Relaxed point defects in RuMg4O5 (C2/m)

Each is one defect in a periodic cell, named by the atoms that it adds and removes. Nearby atoms may have rearranged, and its site needn't be the most stable one. Unless it was free, the lattice is the bulk crystal's, which may come from another functional.

One Mg vacancy (Mg31O40Ru8, charge -2), loosely relaxed in r2SCAN:
79
Lattice="3.5876 -6.0191 -6.3643 -3.5876 -6.0191 6.3643 -9.8943 0 -0.0143" pbc="T T T"
Ru -6.317 -6.017 -6.358
O -2.792 -6.019 -5.706
Mg 0.826 -6.02 -5.096
O -0.473 -7.535 -4.416
O -5.396 -6.018 -4.393
O -0.473 -4.503 -4.416
Mg -6.799 -7.47 -3.779
Mg -1.84 -6.019 -3.834
Mg -6.798 -4.567 -3.779
O 1.711 -6.019 -3.297
O -8.1 -9.021 -3.187
O -3.142 -7.53 -3.2
O -3.14 -4.508 -3.201
O -8.1 -3.018 -3.186
Mg -4.47 -9.054 -2.552
Mg -4.471 -2.987 -2.553
Mg 0.512 -7.471 -2.499
Mg 0.511 -4.568 -2.498
Mg -4.606 -6.018 -2.448
O -0.913 -9.029 -1.974
O -5.774 -7.641 -2.003
O -0.919 -6.021 -1.969
O -5.775 -4.399 -2.002
O -0.915 -3.013 -1.974
Mg -2.208 -10.531 -1.273
Mg -7.143 -8.95 -1.297
Mg -2.216 -7.526 -1.287
Mg -2.216 -4.514 -1.287
Mg -7.145 -3.091 -1.297
Mg -2.207 -1.508 -1.274
O -8.462 -10.537 -0.677
O -3.511 -9.05 -0.689
O -3.513 -6.02 -0.672
O -3.511 -2.989 -0.689
O -8.463 -1.501 -0.676
O -8.57 -7.605 -0.634
O -8.573 -4.435 -0.632
Ru -4.961 -10.524 -0.019
Ru -0.016 -9.05 0.005
Ru -4.958 -7.52 -0.002
Ru -9.855 -6.023 -0.038
Ru -4.959 -4.522 -0.007
Ru -0.015 -2.986 0.005
Ru -4.962 -1.512 -0.019
O -1.457 -10.559 0.677
O -6.366 -9.034 0.653
O -1.452 -7.538 0.677
O -1.452 -4.5 0.677
O -6.366 -3.006 0.653
O -1.456 -1.48 0.675
O -6.272 -6.019 0.763
Mg -7.648 -7.474 1.189
Mg -7.648 -4.565 1.19
Mg -7.698 -10.526 1.286
Mg -2.741 -9.037 1.279
Mg -2.731 -6.019 1.275
Mg -2.739 -3.002 1.279
Mg -7.698 -1.512 1.285
O -8.969 -9.017 1.936
O -8.956 -6.019 1.937
O -8.969 -3.018 1.937
O -4.023 -7.518 1.986
O -4.025 -4.518 1.985
Mg -5.398 -9.026 2.518
Mg -10.343 -7.539 2.493
Mg -10.343 -4.499 2.492
Mg -5.4 -3.011 2.519
Mg -5.384 -6.02 2.55
O -6.729 -7.525 3.177
O -11.682 -6.02 3.167
O -6.728 -4.516 3.176
Mg -3.114 -7.543 3.848
Mg -8.066 -6.02 3.812
Mg -3.112 -4.498 3.848
O -9.455 -7.502 4.376
O -4.494 -6.021 4.413
O -9.453 -4.54 4.375
Mg -10.746 -6.019 5.064
O -7.123 -6.019 5.671

One Ru vacancy (Mg32O40Ru7, charge -2), loosely relaxed in r2SCAN:
79
Lattice="3.5876 -6.0191 -6.3643 -3.5876 -6.0191 6.3643 -9.8943 0 -0.0143" pbc="T T T"
O -2.774 -6.019 -5.705
Mg 0.92 -6.019 -5.119
O -0.462 -7.517 -4.396
O -5.361 -6.019 -4.354
O -0.462 -4.518 -4.396
Mg -6.756 -7.483 -3.939
Mg -1.822 -6.018 -3.853
Mg -6.756 -4.556 -3.939
O -3.142 -7.53 -3.185
O 1.791 -6.019 -3.177
O -3.143 -4.509 -3.183
Mg -4.478 -9.027 -2.54
Mg 0.474 -7.535 -2.533
Mg -4.492 -6.02 -2.548
Mg 0.474 -4.504 -2.534
Mg -4.48 -3.013 -2.54
O -0.917 -9.03 -1.967
O -5.869 -7.536 -1.971
O -0.912 -6.02 -1.967
O -5.869 -4.507 -1.97
O -0.918 -3.011 -1.967
Mg -7.155 -9.033 -1.306
Mg -2.207 -7.534 -1.286
Mg -7.155 -6.02 -1.307
Mg -2.209 -4.505 -1.285
Mg -7.154 -3.006 -1.306
Mg -2.14 -10.579 -1.24
Mg -2.142 -1.462 -1.239
O -8.405 -10.472 -0.708
O -3.536 -9.019 -0.685
O -8.472 -7.524 -0.679
O -3.512 -6.02 -0.681
O -8.472 -4.514 -0.679
O -3.541 -3.02 -0.683
O -8.404 -1.566 -0.708
Ru -4.946 -10.53 -0.01
Ru -9.893 -9.08 -0.014
Ru -4.947 -7.529 -0.011
Ru 0 -6.02 -0.003
Ru -4.948 -4.524 -0.01
Ru 0 -2.957 0
Ru -4.948 -1.5 -0.01
O -1.489 -10.472 0.689
O -6.357 -9.019 0.667
O -1.422 -7.524 0.661
O -6.382 -6.02 0.664
O -1.422 -4.515 0.661
O -6.354 -3.02 0.667
O -1.49 -1.568 0.69
Mg -7.753 -10.577 1.221
Mg -7.752 -1.461 1.221
Mg -2.739 -9.033 1.289
Mg -7.686 -7.534 1.267
Mg -2.739 -6.02 1.289
Mg -7.685 -4.505 1.267
Mg -2.739 -3.006 1.289
O -8.982 -6.018 1.949
O -8.976 -9.028 1.95
O -4.025 -7.533 1.951
O -4.025 -4.504 1.952
O -8.975 -3.009 1.95
Mg -5.415 -9.026 2.522
Mg -10.367 -7.535 2.515
Mg -5.402 -6.02 2.529
Mg -10.367 -4.503 2.515
Mg -5.414 -3.012 2.523
O -1.793 -9.029 3.181
O -6.751 -7.531 3.167
O -1.79 -6.02 3.172
O -6.75 -4.509 3.165
O -1.794 -3.01 3.181
Mg -8.071 -6.019 3.834
Mg -3.138 -7.482 3.921
Mg -3.138 -4.558 3.92
O -4.533 -6.021 4.335
O -9.431 -7.52 4.377
O -9.431 -4.521 4.378
Mg -10.813 -6.019 5.1
O -7.12 -6.02 5.687

One interstitial O atom (Mg32O41Ru8, charge -2), loosely relaxed in r2SCAN:
81
Lattice="3.5876 -6.0191 -6.3643 -3.5876 -6.0191 6.3643 -9.8943 0 -0.0143" pbc="T T T"
O -2.762 -6.011 -5.69
Mg 0.906 -5.955 -5.1
O -0.344 -7.339 -4.395
O -5.411 -5.98 -4.368
O -0.429 -4.471 -4.412
Mg -1.8 -6.003 -3.855
Mg -6.841 -7.517 -3.811
Mg -6.744 -4.498 -3.775
O 1.73 -9.03 -3.17
O -3.177 -7.501 -3.191
O -8.073 -5.989 -3.164
O -3.126 -4.508 -3.18
O -8.052 -3.013 -3.153
Mg -4.533 -9.033 -2.569
Mg 0.451 -7.513 -2.559
Mg -4.463 -6.028 -2.507
Mg 0.475 -4.498 -2.529
Mg -4.42 -3.003 -2.442
O -0.909 -9.017 -2.006
O -0.923 -5.993 -1.963
O -0.822 -2.98 -2.01
O -5.885 -7.525 -1.946
O -5.806 -4.53 -1.907
Mg -2.154 -10.465 -1.347
Mg -7.185 -9.032 -1.294
Mg -2.145 -7.572 -1.341
Mg -2.203 -4.401 -1.26
Mg -2.026 -1.35 -1.338
Mg -7.166 -6.012 -1.247
Mg -7.111 -3.025 -1.108
O -3.238 -2.658 -0.861
O -8.439 -10.534 -0.701
O -3.524 -9.018 -0.688
O -8.516 -7.556 -0.724
O -3.471 -6.331 -0.698
O -8.568 -4.574 -0.72
O -8.529 -1.427 -0.722
Ru -4.684 -1.395 -0.053
Ru -9.883 -11.985 0.005
Ru -4.951 -10.488 -0.007
Ru -9.882 -9.049 -0.018
Ru -4.983 -7.56 0
Ru -0.026 -6.057 0
Ru -4.614 -4.795 -0.002
Ru -0.017 -2.988 0.017
O -1.4 -10.493 0.725
O -6.427 -9.063 0.677
O -1.387 -7.591 0.704
O -6.56 -6.214 0.672
O -1.388 -4.522 0.66
O -4.892 -3.118 0.651
O -1.363 -1.436 0.7
O -7.055 -3.02 0.811
Mg -2.848 -3.017 1.212
Mg -7.683 -10.542 1.29
Mg -2.719 -9.038 1.284
Mg -7.751 -7.595 1.297
Mg -2.645 -6.099 1.276
Mg -7.806 -4.64 1.257
Mg -7.829 -1.432 1.284
O -3.999 -7.576 1.94
O -8.984 -9.056 1.98
O -9.037 -6.062 1.987
O -3.884 -4.76 2.01
O -9.222 -2.997 2.068
Mg -5.412 -6.024 2.41
Mg -5.667 -3 2.36
Mg -5.397 -9.006 2.524
Mg -10.413 -4.519 2.535
Mg -10.326 -7.562 2.574
O -6.703 -7.485 3.12
O -11.621 -6.063 3.186
O -6.754 -4.529 3.16
Mg -3.066 -7.525 3.816
Mg -8.026 -6.017 3.83
Mg -3.111 -4.519 3.811
O -9.385 -7.541 4.428
O -4.426 -5.965 4.387
O -9.451 -4.523 4.408
Mg -10.71 -6.044 5.096
O -7.015 -5.782 5.632

One interstitial Mg atom (Mg33O40Ru8, charge +2), loosely relaxed in r2SCAN:
81
Lattice="3.5876 -6.0191 -6.3643 -3.5876 -6.0191 6.3643 -9.8943 0 -0.0143" pbc="T T T"
O -2.747 -6.026 -5.742
Mg 0.697 -5.758 -5.384
O -0.506 -7.519 -4.404
O -5.31 -5.99 -4.427
O -0.462 -4.488 -4.403
Mg 1.285 -7.527 -3.984
Mg -6.764 -4.505 -3.858
Mg -6.315 -7.52 -3.834
Mg -1.828 -6.008 -3.84
O -3.149 -7.525 -3.191
O -3.137 -4.519 -3.216
O 1.79 -3.015 -3.183
O -8.086 -9.051 -3.116
O -8.081 -6.002 -3.119
Mg -4.495 -3.009 -2.576
Mg -4.445 -9.074 -2.511
Mg -4.443 -5.975 -2.51
Mg 0.459 -4.494 -2.516
O -5.825 -7.526 -1.954
Mg 0.212 -7.526 -1.971
O -5.87 -4.52 -1.982
O -0.908 -3.007 -1.957
O -0.962 -9.06 -1.931
O -0.962 -5.992 -1.931
Mg -2.219 -10.53 -1.351
Mg -2.218 -4.52 -1.352
Mg -7.135 -9.033 -1.261
Mg -2.331 -7.525 -1.25
Mg -7.134 -6.017 -1.261
Mg -7.155 -3.013 -1.32
Mg -2.237 -1.506 -1.343
O -3.553 -3.03 -0.81
O -3.53 -9.042 -0.662
O -3.528 -6.007 -0.663
O -8.472 -1.507 -0.663
O -8.495 -10.555 -0.641
O -8.494 -4.495 -0.643
O -8.409 -7.525 -0.545
Ru -4.961 -1.505 -0.058
Ru -4.975 -10.525 -0.03
Ru -9.898 -9.053 0.034
Ru -4.947 -7.521 0.017
Ru -9.897 -5.997 0.034
Ru -4.973 -4.527 -0.029
Ru -9.883 -2.992 -0.018
Ru -9.883 -0.022 -0.018
O -1.426 -10.526 0.642
O -1.425 -4.524 0.641
O -6.334 -3.005 0.623
O -6.339 -9.041 0.663
O -1.416 -7.524 0.674
O -6.34 -6.008 0.664
O -1.576 -1.51 0.671
Mg -2.887 -3.273 0.977
Mg -7.573 -1.506 1.23
Mg -7.651 -10.53 1.276
Mg -2.741 -8.988 1.294
Mg -7.645 -7.524 1.309
Mg -2.741 -6.061 1.294
Mg -7.652 -4.518 1.277
O -8.901 -3.036 1.938
O -8.968 -9.031 1.953
O -4.035 -7.523 1.973
O -8.968 -6.015 1.953
O -4.05 -4.537 1.96
Mg -5.399 -9.02 2.521
Mg -10.355 -7.524 2.515
Mg -5.4 -6.028 2.52
Mg -10.352 -4.523 2.507
Mg -5.415 -3.02 2.524
O -6.733 -7.525 3.137
O -6.726 -4.51 3.149
O -1.797 -6.016 3.182
Mg -3.132 -7.525 3.845
Mg -8.082 -6.022 3.788
Mg -3.129 -4.537 3.849
O -9.459 -7.526 4.373
O -4.496 -6.026 4.407
O -9.458 -4.513 4.383
Mg -10.744 -6.019 5.045
O -7.14 -6.001 5.556

One interstitial Mg atom (Mg33O40Ru8, charge +1, atomic moments summing to 1 μB), loosely relaxed in r2SCAN:
81
Lattice="3.5876 -6.0191 -6.3643 -3.5876 -6.0191 6.3643 -9.8943 0 -0.0143" pbc="T T T"
O -2.75 -6.017 -5.73
Mg 0.696 -5.769 -5.405
O -0.646 -7.523 -4.352
O -5.3 -5.996 -4.417
O -0.453 -4.489 -4.401
Mg -6.399 -7.523 -3.877
Mg 1.148 -7.525 -3.93
Mg -6.755 -4.528 -3.869
Mg -1.847 -6 -3.833
O -3.172 -7.525 -3.166
O -3.133 -4.514 -3.218
O -8.089 -3.027 -3.209
O -8.063 -9.033 -3.125
O -8.063 -6.017 -3.126
Mg -4.499 -3.011 -2.597
Mg -4.452 -9.062 -2.528
Mg -4.451 -5.988 -2.527
Mg 0.484 -4.5 -2.495
O -5.82 -7.526 -1.969
O -5.844 -4.523 -1.997
O -0.905 -3.001 -1.963
O -0.964 -9.068 -1.914
Mg 0.198 -7.526 -1.896
O -0.964 -5.984 -1.915
Mg -2.213 -10.545 -1.355
Mg -2.212 -4.504 -1.356
Mg -7.1 -9.013 -1.264
Mg -2.345 -7.525 -1.251
Mg -7.099 -6.037 -1.265
Mg -7.146 -3.029 -1.314
Mg -2.234 -1.506 -1.307
O -3.597 -3.053 -0.832
O -8.39 -10.453 -0.687
O -3.524 -9.051 -0.666
O -3.522 -5.998 -0.667
O -8.388 -4.598 -0.69
O -8.391 -1.506 -0.705
O -8.397 -7.525 -0.513
Ru -4.981 -10.529 -0.026
Ru -4.931 -7.515 0.008
Ru -9.903 -5.977 0.05
Ru -4.981 -4.537 -0.024
Ru -9.847 -2.925 -0.018
Ru -4.984 -1.501 -0.046
Ru -9.846 -0.086 -0.018
Ru -9.904 -9.072 0.05
O -1.418 -10.555 0.63
O -1.418 -4.495 0.63
O -6.334 -3.014 0.633
O -6.315 -9.016 0.686
O -1.412 -7.524 0.669
O -6.32 -6.034 0.688
O -1.921 -1.505 0.701
Mg -2.891 -3.261 0.958
Mg -7.646 -10.525 1.247
Mg -7.647 -4.523 1.246
Mg -7.589 -1.507 1.226
Mg -2.726 -9.004 1.296
Mg -7.628 -7.525 1.327
Mg -2.725 -6.044 1.296
O -8.966 -9.036 1.946
O -8.966 -6.011 1.946
O -8.888 -3.031 1.947
O -4.01 -7.523 1.966
O -4.041 -4.538 1.964
Mg -5.386 -9.013 2.531
Mg -10.352 -7.524 2.517
Mg -5.387 -6.035 2.531
Mg -10.343 -4.501 2.495
Mg -5.435 -3.029 2.531
O -6.721 -4.515 3.147
O -6.727 -7.525 3.16
O -11.677 -6.003 3.156
Mg -8.086 -6.019 3.768
Mg -3.114 -7.525 3.856
Mg -3.104 -4.531 3.869
O -9.438 -7.526 4.356
O -4.493 -6.033 4.401
O -9.433 -4.509 4.367
Mg -10.734 -6.002 5.051
O -7.182 -5.978 5.532

One interstitial Ru atom (Mg32O40Ru9, charge +2), loosely relaxed in r2SCAN:
81
Lattice="3.5876 -6.0191 -6.3643 -3.5876 -6.0191 6.3643 -9.8943 0 -0.0143" pbc="T T T"
O -2.927 -5.887 -5.69
Mg 0.918 -5.979 -5.068
O -0.455 -7.375 -4.455
O -5.42 -5.998 -4.4
O -0.446 -4.493 -4.426
Mg -6.763 -7.496 -3.81
Mg -1.845 -5.982 -3.807
Mg -6.762 -4.504 -3.823
O 1.789 -6.022 -3.183
O -3.147 -4.513 -3.183
O -8.057 -3.009 -3.168
O -3.182 -7.504 -3.143
Mg 0.446 -7.525 -2.576
Mg -4.47 -6.037 -2.582
Mg -4.538 -9.029 -2.529
Mg 0.498 -4.511 -2.539
Mg -4.401 -3.01 -2.445
O -0.923 -9.031 -1.979
O -0.875 -6.042 -1.973
O -5.89 -4.611 -1.981
O -0.785 -3.011 -2.009
O -5.872 -7.543 -1.93
Mg -2.161 -10.52 -1.276
Mg -7.188 -9.029 -1.316
Mg -2.161 -7.539 -1.276
Mg -7.255 -6.067 -1.321
Mg -2.077 -4.547 -1.302
Mg -2.077 -1.473 -1.302
Mg -7.18 -3.01 -1.215
O -8.493 -10.471 -0.713
O -8.493 -7.588 -0.713
O -3.42 -6.125 -0.718
O -8.521 -4.564 -0.675
O -3.066 -3.01 -0.73
O -8.52 -1.455 -0.677
O -3.562 -9.029 -0.632
Ru -5.005 -5 -0.107
Ru -5.005 -1.021 -0.108
Ru -9.873 -11.975 -0.014
Ru -4.947 -10.52 0.011
Ru -0.004 -9.03 -0.002
Ru -4.946 -7.539 0.012
Ru -9.874 -6.082 -0.014
Ru -9.858 -3.009 -0.013
Ru -4.735 -3.009 0.396
O -6.322 -9.029 0.648
O -1.418 -10.493 0.69
O -1.417 -7.565 0.69
O -6.514 -6.151 0.675
O -1.31 -4.596 0.686
O -1.309 -1.422 0.686
O -6.713 -3.009 0.856
Mg -2.397 -3.009 1.236
Mg -7.741 -10.489 1.304
Mg -2.714 -9.029 1.322
Mg -7.741 -7.568 1.304
Mg -2.669 -6.06 1.296
Mg -7.792 -4.541 1.303
Mg -7.792 -1.477 1.303
O -4.033 -7.544 1.938
O -4.048 -4.667 1.907
O -8.985 -9.028 1.968
O -9.007 -6.038 1.965
O -9.086 -3.008 2.015
Mg -10.35 -7.534 2.541
Mg -5.395 -9.029 2.564
Mg -5.434 -6.057 2.558
Mg -10.351 -4.541 2.553
Mg -5.607 -3.01 2.689
O -6.735 -7.527 3.181
O -1.798 -6.016 3.18
O -6.77 -4.534 3.222
O -1.821 -3.01 3.159
Mg -3.09 -7.529 3.825
Mg -8.058 -6.002 3.782
Mg -3.142 -4.514 3.788
O -9.477 -7.427 4.384
O -4.462 -5.999 4.39
O -9.46 -4.498 4.434
Mg -10.842 -5.972 5.042
O -7.007 -5.915 5.646

O in place of one Mg atom (Mg31O41Ru8, charge -2), loosely relaxed in r2SCAN:
80
Lattice="3.5876 -6.0191 -6.3643 -3.5876 -6.0191 6.3643 -9.8943 0 -0.0143" pbc="T T T"
O -2.793 -6.019 -5.66
Mg 0.873 -6.029 -5.057
O -5.576 -6.565 -4.763
O -0.408 -7.528 -4.387
O -0.389 -4.506 -4.398
Mg -1.91 -6.001 -3.773
O -5.121 -5.528 -3.801
Mg -6.752 -4.445 -3.753
Mg -6.806 -7.643 -3.744
O -3.035 -7.656 -3.215
O -8.072 -6.028 -3.174
O -2.969 -4.332 -3.194
Mg -4.483 -8.961 -2.516
Mg 0.448 -7.52 -2.487
Mg 0.46 -4.515 -2.497
Mg -4.477 -3.094 -2.513
O -0.914 -6.019 -1.952
O -0.896 -9.047 -1.934
O -5.953 -7.675 -1.912
O -0.875 -2.97 -1.938
O -5.968 -4.316 -1.838
Mg -6.982 -6.006 -1.35
Mg -2.213 -10.527 -1.296
Mg -2.292 -7.482 -1.317
Mg -2.277 -4.541 -1.311
Mg -7.197 -2.956 -1.254
Mg -2.218 -1.505 -1.306
Mg -7.184 -9.068 -1.249
O -8.469 -10.568 -0.65
O -3.518 -9.048 -0.659
O -8.491 -7.527 -0.654
O -8.491 -4.525 -0.656
O -3.529 -2.991 -0.665
O -8.483 -1.506 -0.723
O -3.476 -6.015 -0.528
Ru -4.938 -10.537 0.02
Ru -9.878 -9.052 0.017
Ru -4.922 -7.524 -0.016
Ru -9.891 -6.025 -0.002
Ru -4.921 -4.504 0.006
Ru -9.88 -3.018 0.011
Ru -4.938 -1.5 0.017
O -6.365 -9.014 0.648
O -1.464 -1.531 0.634
O -1.407 -10.557 0.684
O -1.401 -7.545 0.673
O -6.362 -6.02 0.652
O -1.406 -4.503 0.68
O -6.363 -3.022 0.656
Mg -2.706 -9.03 1.277
Mg -7.666 -7.505 1.277
Mg -2.697 -6.018 1.298
Mg -7.672 -4.535 1.274
Mg -2.734 -3.021 1.27
Mg -7.593 -10.465 1.369
Mg -7.569 -1.594 1.366
O -8.964 -8.937 1.975
O -3.995 -7.509 1.962
O -8.968 -6.024 1.964
O -3.991 -4.519 1.98
O -8.97 -3.12 1.99
Mg -5.348 -8.975 2.512
Mg -10.329 -7.512 2.532
Mg -5.402 -6.006 2.495
Mg -10.333 -4.543 2.534
Mg -5.365 -3.041 2.525
O -1.8 -9.008 3.18
O -6.724 -7.484 3.177
O -11.674 -6.019 3.175
O -6.734 -4.534 3.179
O -1.818 -3.048 3.201
Mg -3.123 -7.513 3.829
Mg -8.065 -6.017 3.844
Mg -3.126 -4.518 3.848
O -4.533 -5.98 4.319
O -9.443 -7.479 4.417
O -9.453 -4.55 4.425
Mg -10.742 -6.024 5.117
O -7.108 -6.013 5.711
Ru -3.64 -6.062 6.277

O in place of one Mg atom (Mg31O41Ru8, charge -4), loosely relaxed in r2SCAN:
80
Lattice="3.5876 -6.0191 -6.3643 -3.5876 -6.0191 6.3643 -9.8943 0 -0.0143" pbc="T T T"
O -2.752 -6.002 -5.661
Mg 0.802 -6.053 -5.07
O -0.51 -7.519 -4.401
O -5.383 -6.024 -4.396
O -0.477 -4.521 -4.419
Mg -6.785 -7.511 -3.824
Mg -1.82 -6.001 -3.794
Mg -6.779 -4.548 -3.797
O 1.763 -6.026 -3.337
O -3.139 -7.522 -3.188
O -3.129 -4.503 -3.196
Mg -4.445 -9.07 -2.61
Mg -4.399 -2.962 -2.64
Mg -4.598 -6.027 -2.481
Mg 0.671 -4.612 -2.324
Mg 0.681 -7.357 -2.236
O -5.753 -7.663 -2.026
O -5.69 -4.366 -2.039
O -0.89 -3.029 -1.978
O -0.932 -9.041 -1.935
O -0.97 -5.982 -1.93
Mg -6.991 -9.098 -1.357
Mg -6.846 -2.871 -1.39
Mg -2.22 -10.549 -1.263
Mg -2.227 -7.523 -1.285
Mg -2.185 -1.529 -1.259
Mg -2.271 -4.488 -1.219
O -8.227 -3.872 -0.832
O -8.492 -10.654 -0.651
O -3.523 -9.055 -0.702
O -8.453 -8.18 -0.666
O -3.589 -6.058 -0.709
O -8.5 -6.045 -0.665
O -3.551 -2.957 -0.731
O -8.394 -1.322 -0.671
Ru -4.931 -10.555 -0.022
Ru -0.087 -9.158 0.041
Ru -4.968 -7.557 -0.005
Ru -4.954 -4.497 0.007
Ru -9.827 -3.112 -0.047
Ru -4.932 -1.468 -0.02
Ru -0.048 -0.057 0.045
Ru -0.268 -5.713 0.112
O -1.469 -7.597 0.631
O -1.533 -10.619 0.683
O -6.295 -9.088 0.687
O -6.261 -2.955 0.713
O -1.492 -1.565 0.688
O -6.2 -6.019 0.789
O -1.918 -4.572 0.831
Mg -7.717 -7.365 0.921
Mg -7.684 -4.615 0.886
Mg -7.671 -1.519 1.247
Mg -7.682 -10.517 1.266
Mg -2.753 -9.078 1.297
Mg -2.903 -6.089 1.333
Mg -2.837 -2.979 1.344
O -8.96 -9.017 1.914
O -8.995 -5.97 1.92
O -8.929 -3.018 1.91
O -4.052 -7.561 2
O -4.164 -4.523 2.067
Mg -10.34 -7.499 2.412
Mg -10.419 -4.481 2.415
Mg -5.381 -9.044 2.538
Mg -5.431 -6.025 2.6
Mg -5.419 -3.011 2.572
O -11.625 -8.981 3.071
O -6.699 -7.516 3.185
O -1.805 -6.042 3.186
O -6.726 -4.52 3.229
O -11.664 -3.023 3.161
Mg -8.041 -5.99 3.744
Mg -3.059 -7.58 3.899
Mg -3.119 -4.494 3.869
O -9.362 -7.42 4.31
O -9.427 -4.554 4.34
O -4.49 -6.049 4.435
Mg -10.708 -5.985 5.042
O -7.097 -6.032 5.641

O in place of one Mg atom (Mg31O41Ru8, charge -5, atomic moments summing to 1 μB), loosely relaxed in r2SCAN:
80
Lattice="3.5876 -6.0191 -6.3643 -3.5876 -6.0191 6.3643 -9.8943 0 -0.0143" pbc="T T T"
O -2.741 -5.997 -5.641
Mg 0.759 -6.057 -5.051
O -0.539 -7.531 -4.414
O -5.386 -6.025 -4.388
O -0.5 -4.518 -4.426
Mg -6.793 -7.508 -3.813
Mg -1.822 -6.007 -3.783
Mg -6.788 -4.552 -3.799
O 1.751 -6.027 -3.341
O -3.142 -7.524 -3.186
O -3.138 -4.512 -3.189
Mg -4.438 -9.065 -2.624
Mg -4.404 -2.966 -2.646
Mg -4.599 -6.025 -2.475
Mg 0.718 -4.646 -2.218
Mg 0.73 -7.314 -2.135
O -5.748 -7.661 -2.014
O -5.709 -4.363 -2.023
O -0.916 -3.013 -1.972
O -0.941 -9.07 -1.937
O -0.966 -5.992 -1.942
Mg -6.982 -9.109 -1.36
Mg -6.873 -2.843 -1.394
Mg -2.223 -10.558 -1.256
Mg -2.199 -7.534 -1.28
Mg -2.197 -1.526 -1.259
Mg -2.254 -4.486 -1.222
O -8.322 -3.7 -0.801
O -8.462 -10.7 -0.663
O -3.525 -9.054 -0.707
O -8.469 -8.282 -0.661
O -3.574 -6.059 -0.71
O -8.403 -6.018 -0.704
O -3.564 -2.959 -0.734
O -8.317 -1.243 -0.703
Ru -4.934 -10.55 -0.027
Ru -0.092 -9.238 0.045
Ru -4.963 -7.547 0.009
Ru -4.956 -4.506 0.017
Ru -0.045 -2.991 0.016
Ru -4.948 -1.478 -0.028
Ru -0.271 -5.72 0.114
Ru -0.06 -0.083 0.056
O -1.453 -7.665 0.618
O -1.576 -10.669 0.693
O -6.284 -9.089 0.699
O -6.265 -2.968 0.716
O -1.554 -1.529 0.71
Mg -7.751 -7.32 0.816
O -6.188 -6.02 0.806
Mg -7.725 -4.649 0.759
O -1.912 -4.54 0.808
Mg -7.68 -1.525 1.22
Mg -7.683 -10.514 1.256
Mg -2.753 -9.089 1.305
Mg -2.85 -6.096 1.323
Mg -2.852 -2.98 1.36
O -8.963 -9.046 1.925
O -8.976 -5.976 1.916
O -8.951 -2.985 1.926
O -4.036 -7.558 2.007
O -4.149 -4.532 2.068
Mg -10.324 -7.506 2.377
Mg -10.407 -4.473 2.383
Mg -5.384 -9.037 2.55
Mg -5.422 -6.03 2.608
Mg -5.429 -3.026 2.578
O -11.615 -8.983 3.07
O -6.687 -7.519 3.209
O -1.789 -6.036 3.166
O -11.661 -3.027 3.158
O -6.713 -4.523 3.251
Mg -8.026 -5.994 3.715
Mg -3.04 -7.591 3.927
Mg -3.108 -4.491 3.878
O -9.343 -7.424 4.287
O -9.402 -4.546 4.319
O -4.481 -6.054 4.442
Mg -10.656 -5.966 5.01
O -7.115 -6.037 5.629

O in place of one Ru atom (Mg32O41Ru7, charge -2), loosely relaxed in r2SCAN:
80
Lattice="3.5876 -6.0191 -6.3643 -3.5876 -6.0191 6.3643 -9.8943 0 -0.0143" pbc="T T T"
O -2.783 -6.007 -5.713
Mg 0.743 -5.802 -5.086
O -0.504 -4.448 -4.378
O -0.662 -7.526 -4.313
O -5.342 -5.985 -4.334
Mg -6.846 -7.424 -4.07
Mg -6.746 -4.548 -3.96
Mg -1.88 -6.005 -3.829
O -3.193 -7.52 -3.158
O 1.783 -5.97 -3.165
O -3.124 -4.492 -3.178
Mg 0.458 -7.517 -2.58
Mg -4.428 -2.997 -2.553
Mg -4.5 -9.014 -2.544
Mg -4.49 -6.025 -2.539
Mg 0.505 -4.494 -2.537
O -0.926 -9.022 -1.952
O -5.872 -7.548 -1.97
O -0.903 -5.994 -1.956
O -5.808 -4.524 -1.982
O -0.86 -3.006 -1.949
Mg -7.012 -3.056 -1.352
Mg -7.168 -9.024 -1.323
Mg -2.212 -7.52 -1.293
Mg -7.108 -6.06 -1.344
Mg -2.202 -4.481 -1.291
Mg -2.155 -10.562 -1.25
Mg -2.081 -1.407 -1.076
O -8.23 -1.681 -0.787
O -8.41 -10.476 -0.699
O -3.533 -9.013 -0.686
O -8.491 -7.503 -0.683
O -3.484 -6.011 -0.669
O -8.35 -4.635 -0.709
O -3.541 -3.029 -0.691
Ru -9.682 -3.112 -0.1
Ru -4.971 -10.498 -0.014
Ru 0.003 -9.046 -0.004
Ru -4.937 -7.521 -0.006
Ru -9.867 -5.984 -0.029
Ru -4.934 -4.532 -0.001
Ru -4.954 -1.497 0.001
O -0.426 -1.45 0.237
O -1.398 -7.472 0.65
O -1.503 -10.438 0.68
O -6.365 -8.998 0.661
O -6.352 -6.034 0.674
O -1.376 -4.45 0.651
O -6.322 -3.036 0.677
O -2.095 -1.431 0.959
Mg -7.748 -10.563 1.221
Mg -7.764 -1.445 1.212
Mg -2.729 -8.976 1.286
Mg -7.67 -7.529 1.265
Mg -2.73 -6.018 1.298
Mg -7.628 -4.527 1.272
Mg -2.874 -3.08 1.336
O -8.962 -9.016 1.94
O -8.964 -6.01 1.93
O -8.945 -3.03 1.912
O -4.005 -7.515 1.96
O -4.043 -4.544 1.973
Mg -5.407 -8.99 2.538
Mg -10.338 -7.529 2.514
Mg -5.4 -6.034 2.545
Mg -10.353 -4.482 2.521
Mg -5.469 -3.01 2.56
O -11.653 -9.033 3.139
O -6.731 -7.523 3.151
O -11.665 -6.013 3.158
O -6.753 -4.504 3.166
O -1.813 -3.029 3.189
Mg -8.046 -6.02 3.822
Mg -3.115 -7.469 3.931
Mg -3.144 -4.556 3.942
O -9.368 -7.518 4.345
O -4.533 -5.997 4.329
O -9.433 -4.517 4.371
Mg -10.768 -6.022 5.086
O -7.168 -5.964 5.655
